Relaxed crystal structures

Na5TbW4O16 (I41/a), relaxed in r2SCAN+rVV10:
{"group": "I4_1/a", "origin": 2, "cell": {"a": 11.383, "c": 11.184}, "sites": [["Na", "4a", 0, 0.25, 0.125], ["Na", "16f", 0.1195, 0.0441, 0.8451], ["Tb", "4b", 0, 0.25, 0.625], ["W", "16f", 0.0929, 0.0667, 0.3645], ["O", "16f", 0.0311, 0.3973, 0.2751], ["O", "16f", 0.0601, 0.3662, 0.7886], ["O", "16f", 0.0806, 0.4281, 0.5562], ["O", "16f", 0.1849, 0.4652, 0.9815]]}

Na4Ti11O24 (Amm2), relaxed in r2SCAN+rVV10:
{"group": "Amm2", "cell": {"a": 7.553, "b": 8.837, "c": 14.756}, "sites": [["Na", "4c", 0.2107, 0, 0.212], ["Na", "4d", 0, 0.3334, 0.289], ["Ti", "2b", 0.5, 0, 0.0717], ["Ti", "4d", 0, 0.3206, 0.0877], ["Ti", "4e", 0.5, 0.3339, 0.0848], ["Ti", "8f", 0.2438, 0.1636, 0.9442], ["Ti", "4c", 0.2448, 0, 0.4392], ["O", "4c", 0.2586, 0, 0.0386], ["O", "8f", 0.2526, 0.3311, 0.0464], ["O", "4d", 0, 0.1845, 0.9707], ["O", "4e", 0.5, 0.1711, 0.972], ["O", "2a", 0, 0, 0.4738], ["O", "2b", 0.5, 0, 0.4787], ["O", "4d", 0, 0.1852, 0.1702], ["O", "4e", 0.5, 0.1607, 0.1534], ["O", "2a", 0, 0, 0.6573], ["O", "2b", 0.5, 0, 0.6574], ["O", "4c", 0.2188, 0, 0.8654], ["O", "8f", 0.2431, 0.3343, 0.865]]}

Na5Mg2Mn5O14 (Cmcm), relaxed in r2SCAN+rVV10:
{"group": "Cmcm", "cell": {"a": 20.094, "b": 5.078, "c": 11.026}, "sites": [["Mn", "4a", 0, 0, 0], ["Mg", "8e", 0.1439, 0, 0], ["Mn", "8e", 0.2856, 0, 0], ["Mn", "8e", 0.4286, 0, 0], ["O", "8f", 0, 0.3621, 0.0993], ["O", "16h", 0.1426, 0.3556, 0.0929], ["O", "16h", 0.2799, 0.3223, 0.0924], ["O", "16h", 0.4312, 0.3213, 0.0906], ["Na", "4c", 0, 0.6682, 0.25], ["Na", "8g", 0.0842, 0.1456, 0.25], ["Na", "8g", 0.2035, 0.5392, 0.25]]}

Na2Ti2TeO8 (C2/m), relaxed in r2SCAN+rVV10:
{"group": "C2/m", "cell": {"a": 11.292, "b": 6.12, "c": 5.063, "beta": 111.26}, "sites": [["Te", "2c", 0, 0, 0.5], ["Ti", "4g", 0, 0.2765, 0], ["Na", "4i", 0.7228, 0, 0.669], ["O", "8j", 0.0981, 0.2189, 0.3989], ["O", "4i", 0.0988, 0, 0.9006], ["O", "4i", 0.6049, 0, 0.9726]]}

Na4Ti11O24 (P21/m), relaxed in r2SCAN+rVV10:
{"group": "P2_1/m", "cell": {"a": 8.604, "b": 3.747, "c": 32.661, "beta": 69.34}, "sites": [["Na", "2e", 0.5325, 0.75, 0.1223], ["Na", "2e", 0.2819, 0.75, 0.2565], ["Na", "2e", 0.5761, 0.75, 0.6632], ["Na", "2e", 0.3267, 0.75, 0.7968], ["Ti", "2e", 0.0124, 0.25, 0.8342], ["Ti", "2e", 0.0751, 0.25, 0.9198], ["Ti", "2e", 0.1531, 0.25, 0.0027], ["Ti", "2e", 0.2185, 0.25, 0.0872], ["Ti", "2e", 0.2594, 0.25, 0.1787], ["Ti", "2e", 0.9674, 0.25, 0.2938], ["Ti", "2e", 0.031, 0.25, 0.3791], ["Ti", "2e", 0.1135, 0.25, 0.4613], ["Ti", "2e", 0.1952, 0.25, 0.543], ["Ti", "2e", 0.2631, 0.25, 0.6272], ["Ti", "2e", 0.3041, 0.25, 0.719], ["O", "2e", 0.1848, 0.25, 0.8617], ["O", "2e", 0.2445, 0.25, 0.9424], ["O", "2e", 0.3115, 0.25, 0.0268], ["O", "2e", 0.3708, 0.25, 0.112], ["O", "2e", 0.4467, 0.25, 0.186], ["O", "2e", 0.7967, 0.25, 0.8233], ["O", "2e", 0.8555, 0.25, 0.9048], ["O", "2e", 0.9186, 0.25, 0.9887], ["O", "2e", 0.99, 0.25, 0.0698], ["O", "2e", 0.0392, 0.25, 0.1542], ["O", "2e", 0.1181, 0.25, 0.241], ["O", "2e", 0.1404, 0.25, 0.321], ["O", "2e", 0.2022, 0.25, 0.4012], ["O", "2e", 0.279, 0.25, 0.4829], ["O", "2e", 0.3545, 0.25, 0.5669], ["O", "2e", 0.4151, 0.25, 0.6522], ["O", "2e", 0.4919, 0.25, 0.726], ["O", "2e", 0.7516, 0.25, 0.283], ["O", "2e", 0.8113, 0.25, 0.3645], ["O", "2e", 0.8776, 0.25, 0.4481], ["O", "2e", 0.9582, 0.25, 0.5291], ["O", "2e", 0.0333, 0.25, 0.6103], ["O", "2e", 0.084, 0.25, 0.6945], ["O", "2e", 0.1637, 0.25, 0.7814]]}

Na2TiSb2O8 (C2/m), relaxed in r2SCAN+rVV10:
{"group": "C2/m", "cell": {"a": 11.196, "b": 6.179, "c": 5.16, "beta": 109.23}, "sites": [["Ti", "2c", 0, 0, 0.5], ["Sb", "4g", 0, 0.2596, 0], ["Na", "4i", 0.7199, 0, 0.6381], ["O", "8j", 0.0971, 0.2203, 0.3862], ["O", "4i", 0.0999, 0, 0.9084], ["O", "4i", 0.6071, 0, 0.9482]]}

Na3Ti6NbO16 (P21/m), relaxed in r2SCAN+rVV10:
{"group": "P2_1/m", "cell": {"a": 9.128, "b": 3.758, "c": 21.304, "beta": 71.69}, "sites": [["Na", "2e", 0.5329, 0.75, 0.0811], ["Na", "2e", 0.3017, 0.75, 0.2877], ["Na", "2e", 0.5037, 0.75, 0.6035], ["Ti", "2e", 0.0727, 0.25, 0.8739], ["Ti", "2e", 0.1328, 0.25, 0.0067], ["Nb", "2e", 0.22, 0.25, 0.1382], ["Ti", "2e", 0.9845, 0.25, 0.3171], ["Ti", "2e", 0.0934, 0.25, 0.4395], ["Ti", "2e", 0.1932, 0.25, 0.5631], ["Ti", "2e", 0.2837, 0.25, 0.6976], ["O", "2e", 0.2223, 0.25, 0.9165], ["O", "2e", 0.299, 0.25, 0.0359], ["O", "2e", 0.4131, 0.25, 0.1403], ["O", "2e", 0.8403, 0.25, 0.8637], ["O", "2e", 0.9249, 0.25, 0.9814], ["O", "2e", 0.9952, 0.25, 0.1091], ["O", "2e", 0.1139, 0.25, 0.2337], ["O", "2e", 0.1677, 0.25, 0.3503], ["O", "2e", 0.2603, 0.25, 0.4707], ["O", "2e", 0.3533, 0.25, 0.5908], ["O", "2e", 0.475, 0.25, 0.6891], ["O", "2e", 0.7751, 0.25, 0.3091], ["O", "2e", 0.874, 0.25, 0.4234], ["O", "2e", 0.9638, 0.25, 0.5446], ["O", "2e", 0.0536, 0.25, 0.666], ["O", "2e", 0.1773, 0.25, 0.7906]]}

Na2TiV2O8 (C2/m), relaxed in r2SCAN+rVV10:
{"group": "C2/m", "cell": {"a": 11.209, "b": 5.803, "c": 4.962, "beta": 110.2}, "sites": [["Ti", "2c", 0, 0, 0.5], ["V", "4g", 0, 0.2672, 0], ["Na", "4i", 0.7278, 0, 0.6639], ["O", "8j", 0.0954, 0.2288, 0.3745], ["O", "4i", 0.0982, 0, 0.9105], ["O", "4i", 0.5985, 0, 0.9477]]}

Na2Ti2TeO8 (P43212), relaxed in r2SCAN+rVV10:
{"group": "P4_32_12", "cell": {"a": 8.631, "c": 9.326}, "sites": [["Te", "4a", 0.6408, 0.6408, 0], ["Ti", "8b", 0.8875, 0.3875, -0.007], ["Na", "8b", 0.765, 0.0232, 0.1341], ["O", "8b", 0.1342, 0.3758, 0.5003], ["O", "8b", 0.8259, 0.141, 0.5432], ["O", "8b", 0.1551, 0.0767, 0.2674], ["O", "8b", 0.9135, 0.3999, 0.1846]]}

Na2Ti2TeO8 (Pnnm), relaxed in r2SCAN+rVV10:
{"group": "Pnnm", "cell": {"a": 5.101, "b": 10.629, "c": 6.107}, "sites": [["Na", "4g", 0.485, 0.2129, 0], ["Ti", "4e", 0, 0, 0.2245], ["Te", "2c", 0, 0.5, 0], ["O", "4g", 0.105, 0.105, 0], ["O", "4g", 0.3187, 0.598, 0], ["O", "8h", 0.1805, 0.4044, 0.2205]]}

Na2Ti2TeO8 (C2/m), relaxed in r2SCAN+rVV10:
{"group": "C2/m", "cell": {"a": 32.048, "b": 6.111, "c": 5.088, "beta": 97.38}, "sites": [["Na", "4i", 0.0959, 0, 0.06], ["Na", "4i", 0.2409, 0, 0.1818], ["Na", "4i", 0.4287, 0, 0.4567], ["Ti", "4g", 0, 0.2758, 0], ["Ti", "8j", 0.1677, 0.2241, 0.6328], ["Te", "2c", 0, 0, 0.5], ["Te", "4i", 0.333, 0, 0.8648], ["O", "4i", 0.0328, 0, 0.2075], ["O", "4i", 0.1327, 0, 0.7125], ["O", "4i", 0.2026, 0, 0.5523], ["O", "4i", 0.3001, 0, 0.518], ["O", "4i", 0.3655, 0, 0.2101], ["O", "4i", 0.4649, 0, 0.866], ["O", "8j", 0.032, 0.2204, 0.7063], ["O", "8j", 0.1352, 0.2789, 0.2887], ["O", "8j", 0.1996, 0.2814, 0.9799]]}

Na2Ti2TeO8 (C2/m), relaxed in r2SCAN:
{"group": "C2/m", "cell": {"a": 32.446, "b": 6.132, "c": 5.094, "beta": 97.41}, "sites": [["Na", "4i", 0.096, 0, 0.0633], ["Na", "4i", 0.2409, 0, 0.1828], ["Na", "4i", 0.4288, 0, 0.4526], ["Ti", "4g", 0, 0.2761, 0], ["Ti", "8j", 0.1677, 0.2237, 0.6333], ["Te", "2c", 0, 0, 0.5], ["Te", "4i", 0.3328, 0, 0.8645], ["O", "4i", 0.0325, 0, 0.2082], ["O", "4i", 0.1332, 0, 0.7139], ["O", "4i", 0.2021, 0, 0.5529], ["O", "4i", 0.3003, 0, 0.5179], ["O", "4i", 0.3652, 0, 0.2093], ["O", "4i", 0.4655, 0, 0.8649], ["O", "8j", 0.0316, 0.2199, 0.7068], ["O", "8j", 0.1358, 0.2793, 0.2892], ["O", "8j", 0.1993, 0.2819, 0.9797]]}
